Relaxed structures from a DFT study of Cu on Ge's site at the 90° Shockley partial in Ge (Fd-3m)

They can include metastable forms and reference structures, such as a clean host or a free molecule. Learned potentials proposed many of the starting structures, and made any amorphous part.

The defect in the dipole's cell (CuGe575, charge -3), relaxed in r2SCAN:
576
Lattice="19.6782 -19.7375 0.0104 21.9969 19.7375 -0.0297 0 0 16.0607" pbc="T T T"
Ge 20.496 -16.857 0.015
Ge 22.778 -16.017 0.013
Ge 15.716 -13.594 0.011
Ge 22.692 -13.557 0.011
Ge 18.034 -12.75 0.015
Ge 24.971 -12.686 0.008
Ge 11.003 -10.316 0.015
Ge 18.015 -10.28 0.011
Ge 24.952 -10.241 0.005
Ge 20.338 -9.453 0.01
Ge 20.379 -6.989 0.009
Ge 27.288 -6.971 -0.004
Ge 15.728 -6.164 0.003
Ge 22.706 -6.159 0.005
Ge 29.594 -6.155 0.017
Ge 8.612 -6.145 0.006
Ge 36.33 -3.82 -0.006
Ge 15.836 -3.693 0.003
Ge 22.825 -3.697 0.005
Ge 29.667 -3.703 0.022
Ge 3.827 -2.875 0.016
Ge 18.21 -2.881 0.004
Ge 25.16 -2.866 -0.005
Ge 18.531 -0.428 0.008
Ge 1.124 0.413 0.031
Ge 20.867 0.414 -0.011
Ge 35.474 2.766 -0.018
Ge 21.156 2.867 -0.002
Ge 14.356 3.018 0.013
Ge 30.594 3.599 0.021
Ge 23.502 3.7 -0.001
Ge 37.78 3.672 -0.007
Ge 16.659 3.763 0
Ge 30.629 6.087 0.024
Ge 16.719 6.2 0.003
Ge 23.611 6.162 -0.004
Ge 32.981 6.914 -0.011
Ge 19.027 7.002 -0.004
Ge 25.952 6.975 0
Ge 19.048 9.449 -0.002
Ge 25.982 9.445 -0.005
Ge 12.158 9.464 -0.016
Ge 14.457 10.261 0.019
Ge 21.35 10.28 -0.01
Ge 28.314 10.264 0.007
Ge 21.314 12.737 -0.012
Ge 28.288 12.742 -0.01
Ge 16.726 13.492 -0.01
Ge 23.619 13.565 -0.015
Ge 23.521 16.025 -0.016
Ge 18.894 16.831 -0.017
Ge 31.959 -2.851 0.141
Ge 3.492 -0.411 0.078
Ge 7.948 0.453 0.066
Ge 14.43 12.694 0.05
Ge 13.924 0.639 0.271
Ge 32.584 -0.465 0.632
Ge 11.603 0.649 1.301
Ge 34.815 -0.633 1.773
Ge 11.039 3.002 1.838
Ge 12.196 -6.086 1.943
Ge 12.236 -3.58 1.868
Ge 24.352 0.406 1.939
Ge 8.714 7.077 1.935
Ge 17.027 -16.865 2.016
Ge 19.322 -16.022 2.022
Ge 19.225 -13.563 2.018
Ge 26.123 -13.521 1.999
Ge 14.491 -12.811 2.018
Ge 21.529 -12.733 2.016
Ge 14.496 -10.312 2.011
Ge 21.502 -10.275 2.013
Ge 28.38 -10.238 1.981
Ge 16.834 -9.471 2.021
Ge 30.693 -9.479 2
Ge 9.835 -9.443 2.023
Ge 23.805 -9.435 2.014
Ge 30.692 -7.058 2.006
Ge 16.875 -6.989 2.022
Ge 23.842 -6.982 2.013
Ge 9.844 -6.933 2.009
Ge 19.221 -6.172 2.019
Ge 26.152 -6.158 2.005
Ge 5.032 -3.684 2.029
Ge 19.335 -3.704 2.021
Ge 26.257 -3.705 2.006
Ge 35.233 -3.022 2.02
Ge 21.686 -2.875 2.009
Ge 28.57 -2.896 2.036
Ge 7.355 -2.825 2.04
Ge 14.679 -2.816 1.989
Ge 21.979 -0.42 1.992
Ge 28.847 -0.435 1.97
Ge 17.497 0.423 2.037
Ge 39.356 0.408 1.978
Ge 4.261 2.89 2.013
Ge 17.722 2.879 2.011
Ge 24.654 2.861 1.999
Ge 34.144 3.499 1.992
Ge 27.04 3.648 1.998
Ge 20.043 3.702 2.008
Ge 6.506 3.773 1.978
Ge 13.269 3.898 1.994
Ge 34.148 6.026 1.99
Ge 27.124 6.129 2
Ge 20.148 6.159 2.003
Ge 13.296 6.304 2.008
Ge 29.483 6.932 2.041
Ge 15.607 7.035 2.011
Ge 22.466 6.994 2.002
Ge 29.5 9.433 2.017
Ge 15.61 9.462 2.021
Ge 22.5 9.456 2.001
Ge 17.906 10.271 2.008
Ge 24.821 10.282 1.999
Ge 17.868 12.711 2.009
Ge 24.795 12.749 1.996
Ge 20.152 13.554 1.998
Ge 27.115 13.585 1.998
Ge 20.05 16.006 1.99
Ge 22.328 16.847 1.989
Ge 22.01 19.308 1.999
Ge 32.975 -6.248 2.09
Ge 32.951 -3.817 2.136
Ge 15.184 -0.387 2.079
Ge 4.669 0.439 2.084
Ge 31.678 2.748 2.096
Ge 7.084 -0.353 2.192
Ge 31.158 0.321 2.431
Ge 11.747 -0.359 3.604
Ge 35.794 0.347 3.842
Ge 11.131 -2.766 3.907
Ge 38.193 -0.439 3.949
Ge 27.683 0.382 3.943
Ge 9.884 3.86 3.86
Ge 9.87 6.284 3.919
Ge 20.503 -16.851 4.03
Ge 22.784 -16.01 4.031
Ge 15.719 -13.592 4.022
Ge 22.686 -13.558 4.024
Ge 18.039 -12.755 4.025
Ge 24.974 -12.724 4.018
Ge 11.002 -10.313 4.026
Ge 18.018 -10.287 4.023
Ge 24.94 -10.279 4.017
Ge 20.34 -9.461 4.022
Ge 27.233 -9.457 3.999
Ge 13.33 -9.437 4.011
Ge 20.379 -6.998 4.02
Ge 27.241 -7.029 4.011
Ge 13.35 -6.931 3.984
Ge 29.551 -6.291 4.013
Ge 22.7 -6.163 4.019
Ge 8.68 -6.058 4.027
Ge 15.712 -6.134 4.027
Ge 29.581 -3.884 4.027
Ge 36.34 -3.783 4.045
Ge 15.791 -3.652 4.033
Ge 22.812 -3.705 4.014
Ge 8.672 -3.536 4.018
Ge 3.797 -2.88 4.025
Ge 18.187 -2.866 4.031
Ge 25.135 -2.878 4.009
Ge 3.473 -0.417 4.031
Ge 25.366 -0.42 3.989
Ge 1.144 0.424 4.009
Ge 20.876 0.412 4.033
Ge 28.166 2.816 4.037
Ge 35.478 2.816 3.976
Ge 14.295 2.908 3.977
Ge 21.164 2.867 4.014
Ge 7.619 3.019 4.013
Ge 16.607 3.71 4.014
Ge 23.508 3.698 4.005
Ge 37.799 3.677 3.991
Ge 16.7 6.163 4.015
Ge 23.619 6.166 4.005
Ge 32.993 6.914 4.008
Ge 19.011 6.978 4.01
Ge 25.962 6.983 4.001
Ge 12.159 7.078 4.012
Ge 19.039 9.428 4.009
Ge 12.153 9.498 4.019
Ge 25.999 9.463 4.002
Ge 14.466 10.254 4.034
Ge 21.34 10.271 4.008
Ge 28.335 10.305 4.013
Ge 21.307 12.728 4.004
Ge 28.334 12.797 4.001
Ge 16.724 13.515 4.027
Ge 23.608 13.557 4.001
Ge 23.502 16.014 3.996
Ge 18.903 16.844 4
Ge 18.504 -0.413 4.085
Ge 14.04 0.447 4.058
Ge 30.61 3.575 4.14
Ge 30.636 6.079 4.079
Ge 14.446 12.678 4.063
Ge 31.811 -2.986 4.178
Ge 8.052 0.631 4.296
Ge 31.229 -0.64 4.74
Ge 10.363 0.644 5.335
Ge 28.918 -0.63 5.776
Ge 10.922 2.986 5.866
Ge 17.009 -16.868 6.037
Ge 19.312 -16.032 6.039
Ge 19.217 -13.571 6.038
Ge 26.12 -13.507 6.04
Ge 14.545 -12.751 6.032
Ge 21.522 -12.743 6.035
Ge 14.522 -10.272 6.017
Ge 21.49 -10.286 6.033
Ge 28.385 -10.252 6.001
Ge 16.855 -9.451 6.029
Ge 23.794 -9.455 6.024
Ge 30.685 -9.453 6.036
Ge 9.836 -9.448 6.037
Ge 16.89 -6.981 6.024
Ge 23.819 -7.007 6.028
Ge 30.683 -7.032 6.045
Ge 9.844 -6.941 6.03
Ge 19.232 -6.168 6.028
Ge 26.125 -6.198 6.02
Ge 12.192 -6.093 6.009
Ge 26.189 -3.762 6.025
Ge 5.013 -3.701 6.021
Ge 19.347 -3.707 6.026
Ge 12.222 -3.59 5.98
Ge 28.49 -3.012 6.011
Ge 21.695 -2.874 6.026
Ge 35.176 -2.925 6.027
Ge 7.317 -2.821 6.013
Ge 34.907 -0.453 5.954
Ge 21.99 -0.422 6.033
Ge 24.321 0.424 6.015
Ge 39.361 0.407 5.953
Ge 4.264 2.901 6.028
Ge 17.704 2.87 6.026
Ge 24.635 2.877 6.02
Ge 13.232 3.746 5.994
Ge 20.035 3.692 6.018
Ge 27.007 3.688 6.019
Ge 34.31 3.654 6.027
Ge 6.514 3.795 6.041
Ge 34.222 6.132 6.016
Ge 13.267 6.192 6.003
Ge 20.143 6.152 6.016
Ge 27.108 6.159 6.019
Ge 15.575 6.991 6.022
Ge 22.464 6.984 6.013
Ge 29.46 6.971 6.049
Ge 8.729 7.053 5.956
Ge 15.594 9.43 6.036
Ge 22.497 9.446 6.012
Ge 29.492 9.457 6.025
Ge 17.899 10.241 6.017
Ge 24.818 10.27 6.01
Ge 17.874 12.682 6.015
Ge 24.789 12.737 6.005
Ge 20.15 13.555 6.011
Ge 27.104 13.572 6.005
Ge 20.061 16.013 6.009
Ge 22.341 16.852 6.007
Ge 22.044 19.32 5.988
Ge 32.984 -6.262 6.084
Ge 32.956 -3.841 6.136
Ge 14.634 -2.818 6.067
Ge 6.804 -0.383 6.123
Ge 4.499 0.433 6.065
Ge 17.324 0.425 6.096
Ge 31.984 2.796 6.137
Ge 14.898 -0.349 6.198
Ge 32.628 0.382 6.434
Ge 10.225 -0.387 7.612
Ge 10.85 -2.799 7.912
Ge 27.932 0.352 7.866
Ge 36.036 0.372 7.939
Ge 9.886 3.845 7.909
Ge 22.778 -16.018 8.046
Ge 15.724 -13.575 8.048
Ge 22.69 -13.559 8.043
Ge 18.043 -12.743 8.048
Ge 24.969 -12.69 8.039
Ge 11.005 -10.305 8.048
Ge 18.017 -10.275 8.043
Ge 24.947 -10.246 8.036
Ge 13.341 -9.46 8.029
Ge 20.339 -9.452 8.042
Ge 27.249 -9.425 8.01
Ge 13.376 -6.97 8.002
Ge 20.376 -6.989 8.041
Ge 27.275 -6.985 8.027
Ge 15.73 -6.161 8.035
Ge 22.701 -6.162 8.038
Ge 29.582 -6.18 8.05
Ge 8.613 -6.143 8.036
Ge 36.329 -3.801 8.008
Ge 8.527 -3.665 8.023
Ge 15.836 -3.69 8.035
Ge 22.812 -3.7 8.038
Ge 3.828 -2.873 8.048
Ge 18.21 -2.88 8.036
Ge 25.143 -2.871 8.032
Ge 18.531 -0.428 8.041
Ge 25.516 -0.425 7.963
Ge 38.342 -0.436 7.992
Ge 20.866 0.415 8.024
Ge 28.203 2.82 7.988
Ge 35.51 2.81 8.043
Ge 7.668 2.921 8.023
Ge 21.154 2.868 8.029
Ge 14.355 3.017 8.044
Ge 23.498 3.702 8.029
Ge 37.814 3.695 8.033
Ge 16.658 3.764 8.03
Ge 30.639 6.094 8.039
Ge 16.718 6.2 8.032
Ge 23.608 6.164 8.025
Ge 9.863 6.267 7.964
Ge 32.994 6.926 8.026
Ge 12.162 7.042 8.007
Ge 19.027 6.999 8.025
Ge 25.948 6.979 8.027
Ge 19.049 9.444 8.027
Ge 25.98 9.449 8.022
Ge 12.158 9.464 8.017
Ge 14.462 10.251 8.047
Ge 21.35 10.28 8.02
Ge 28.31 10.273 8.033
Ge 21.315 12.738 8.019
Ge 28.286 12.749 8.017
Ge 16.726 13.502 8.011
Ge 23.619 13.566 8.015
Ge 23.524 16.027 8.015
Ge 18.898 16.833 8.014
Ge 20.495 -16.856 8.051
Ge 29.621 -3.734 8.057
Ge 3.495 -0.41 8.113
Ge 1.129 0.415 8.068
Ge 7.948 0.453 8.098
Ge 30.616 3.595 8.068
Ge 14.438 12.681 8.079
Ge 31.937 -2.984 8.183
Ge 13.924 0.638 8.301
Ge 32.502 -0.639 8.698
Ge 11.603 0.648 9.332
Ge 34.798 -0.638 9.776
Ge 12.237 -3.579 9.899
Ge 11.038 3.001 9.869
Ge 26.122 -13.521 10.031
Ge 21.527 -12.734 10.049
Ge 14.497 -10.31 10.044
Ge 21.5 -10.275 10.046
Ge 28.378 -10.24 10.015
Ge 30.69 -9.481 10.034
Ge 23.804 -9.435 10.046
Ge 30.687 -7.06 10.046
Ge 23.84 -6.983 10.045
Ge 9.845 -6.931 10.039
Ge 26.151 -6.159 10.037
Ge 12.196 -6.083 9.976
Ge 26.253 -3.706 10.039
Ge 35.228 -3.032 10.034
Ge 21.685 -2.875 10.046
Ge 14.679 -2.815 10.021
Ge 21.983 -0.42 10.027
Ge 28.816 -0.436 9.99
Ge 24.357 0.408 9.986
Ge 39.355 0.41 10.032
Ge 4.261 2.889 10.046
Ge 17.72 2.88 10.042
Ge 24.656 2.863 10.022
Ge 34.153 3.506 10.046
Ge 20.042 3.702 10.039
Ge 27.043 3.652 10.02
Ge 6.506 3.773 10.01
Ge 13.268 3.898 10.025
Ge 34.148 6.032 10.032
Ge 27.124 6.133 10.02
Ge 20.147 6.158 10.034
Ge 13.296 6.304 10.039
Ge 15.607 7.035 10.043
Ge 22.466 6.994 10.033
Ge 8.714 7.075 9.967
Ge 29.501 9.436 10.033
Ge 22.499 9.455 10.031
Ge 17.907 10.27 10.032
Ge 24.82 10.282 10.029
Ge 17.87 12.709 10.029
Ge 24.795 12.749 10.027
Ge 20.152 13.554 10.027
Ge 27.115 13.585 10.029
Ge 20.052 16.005 10.022
Ge 22.329 16.846 10.02
Ge 22.009 19.308 10.034
Ge 17.026 -16.866 10.064
Ge 19.322 -16.021 10.06
Ge 19.223 -13.563 10.055
Ge 14.492 -12.809 10.057
Ge 16.834 -9.47 10.055
Ge 9.836 -9.441 10.057
Ge 16.875 -6.988 10.054
Ge 32.982 -6.285 10.123
Ge 19.221 -6.172 10.052
Ge 5.032 -3.685 10.06
Ge 19.335 -3.704 10.055
Ge 28.566 -2.896 10.078
Ge 7.355 -2.826 10.071
Ge 15.183 -0.386 10.11
Ge 4.672 0.438 10.117
Ge 17.497 0.424 10.069
Ge 31.681 2.771 10.142
Ge 29.48 6.937 10.062
Ge 15.61 9.462 10.055
Ge 32.965 -3.869 10.19
Ge 7.086 -0.354 10.224
Ge 31.109 0.359 10.407
Ge 11.746 -0.36 11.635
Ge 11.131 -2.767 11.938
Ge 35.703 0.287 11.934
Ge 9.884 3.859 11.891
Ge 24.975 -12.719 12.049
Ge 24.944 -10.274 12.048
Ge 13.328 -9.44 12.044
Ge 27.237 -9.445 12.031
Ge 27.256 -7.013 12.042
Ge 13.35 -6.932 12.015
Ge 29.564 -6.257 12.049
Ge 22.819 -3.704 12.048
Ge 8.671 -3.539 12.048
Ge 25.145 -2.876 12.045
Ge 25.402 -0.421 12.025
Ge 38.145 -0.448 11.979
Ge 1.144 0.424 12.041
Ge 27.731 0.385 12.007
Ge 35.436 2.769 12.045
Ge 14.295 2.909 12.008
Ge 21.168 2.867 12.042
Ge 7.62 3.019 12.044
Ge 16.607 3.711 12.046
Ge 23.514 3.697 12.034
Ge 37.763 3.652 12.03
Ge 16.699 6.165 12.048
Ge 23.622 6.164 12.033
Ge 9.87 6.282 11.95
Ge 19.01 6.98 12.04
Ge 25.965 6.98 12.03
Ge 12.158 7.077 12.043
Ge 19.038 9.431 12.038
Ge 26 9.459 12.03
Ge 21.34 10.269 12.039
Ge 28.338 10.296 12.04
Ge 21.306 12.726 12.035
Ge 28.335 12.79 12.03
Ge 16.726 13.503 12.045
Ge 23.608 13.555 12.032
Ge 23.501 16.012 12.028
Ge 18.902 16.843 12.03
Ge 20.504 -16.852 12.064
Ge 22.784 -16.009 12.063
Ge 15.704 -13.612 12.062
Ge 22.687 -13.557 12.056
Ge 18.026 -12.765 12.06
Ge 11.003 -10.319 12.058
Ge 18.013 -10.295 12.057
Ge 20.337 -9.464 12.054
Ge 20.38 -7 12.053
Ge 22.702 -6.162 12.052
Ge 8.68 -6.06 12.058
Ge 15.712 -6.135 12.059
Ge 29.623 -3.84 12.066
Ge 36.345 -3.802 12.063
Ge 15.793 -3.652 12.065
Ge 3.796 -2.883 12.057
Ge 18.188 -2.866 12.064
Ge 3.472 -0.419 12.063
Ge 18.507 -0.413 12.117
Ge 14.038 0.447 12.088
Ge 20.882 0.411 12.067
Ge 28.166 2.831 12.057
Ge 30.626 6.086 12.092
Ge 32.984 6.906 12.051
Ge 12.151 9.496 12.051
Ge 14.465 10.251 12.07
Ge 14.446 12.672 12.108
Ge 31.858 -2.923 12.186
Ge 30.589 3.593 12.194
Ge 8.053 0.63 12.328
Ge 31.492 -0.497 12.715
Ge 10.363 0.643 13.367
Ge 29.078 -0.577 13.809
Ge 10.922 2.985 13.897
Ge 14.511 -10.294 14.045
Ge 28.385 -10.251 14.032
Ge 12.191 -6.096 14.04
Ge 12.222 -3.592 14.012
Ge 28.535 -2.95 14.046
Ge 7.316 -2.823 14.044
Ge 34.729 -0.575 14.01
Ge 24.344 0.42 14.048
Ge 39.34 0.394 13.976
Ge 13.233 3.746 14.025
Ge 20.038 3.693 14.047
Ge 34.186 6.059 14.05
Ge 13.266 6.191 14.034
Ge 20.144 6.155 14.047
Ge 27.109 6.155 14.05
Ge 22.468 6.982 14.044
Ge 8.729 7.053 13.986
Ge 22.499 9.445 14.043
Ge 17.897 10.243 14.048
Ge 24.821 10.266 14.041
Ge 17.87 12.683 14.045
Ge 24.789 12.733 14.036
Ge 20.149 13.552 14.042
Ge 27.106 13.565 14.036
Ge 20.056 16.008 14.04
Ge 22.336 16.851 14.037
Ge 22.032 19.317 14.012
Ge 16.997 -16.881 14.066
Ge 19.301 -16.037 14.068
Ge 19.213 -13.576 14.068
Ge 26.12 -13.507 14.07
Ge 14.509 -12.783 14.066
Ge 21.519 -12.743 14.065
Ge 21.493 -10.285 14.063
Ge 9.835 -9.453 14.067
Ge 16.845 -9.461 14.061
Ge 30.683 -9.451 14.066
Ge 23.798 -9.449 14.055
Ge 16.888 -6.987 14.055
Ge 23.833 -6.998 14.058
Ge 30.683 -7.029 14.076
Ge 9.843 -6.945 14.061
Ge 19.231 -6.17 14.059
Ge 26.14 -6.178 14.05
Ge 32.974 -6.243 14.118
Ge 5.013 -3.707 14.052
Ge 19.351 -3.707 14.057
Ge 26.232 -3.738 14.052
Ge 35.209 -2.973 14.056
Ge 21.701 -2.873 14.058
Ge 14.633 -2.819 14.098
Ge 22.006 -0.421 14.064
Ge 4.499 0.433 14.095
Ge 17.324 0.425 14.126
Ge 4.266 2.9 14.058
Ge 17.706 2.871 14.056
Ge 24.64 2.875 14.051
Ge 34.172 3.549 14.065
Ge 27.008 3.685 14.053
Ge 6.515 3.796 14.071
Ge 15.574 6.992 14.056
Ge 29.463 6.964 14.081
Ge 15.593 9.431 14.072
Ge 29.492 9.449 14.056
Ge 32.954 -3.819 14.169
Ge 6.803 -0.384 14.154
Ge 14.896 -0.349 14.229
Ge 31.811 2.603 14.16
Cu 32.652 0.431 14.502
Ge 10.225 -0.388 15.643
Ge 10.85 -2.801 15.942
Ge 35.988 0.323 15.924
Ge 27.983 0.354 15.888
Ge 9.886 3.845 15.939
Ge 27.254 -9.415 16.039
Ge 13.375 -6.976 16.031
Ge 25.554 -0.422 15.995
Ge 38.313 -0.444 16.009
Ge 28.197 2.826 16.033
Ge 9.863 6.267 15.994
Ge 12.162 7.043 16.036
Ge 13.337 -9.467 16.056
Ge 8.526 -3.667 16.053
Ge 7.669 2.92 16.053
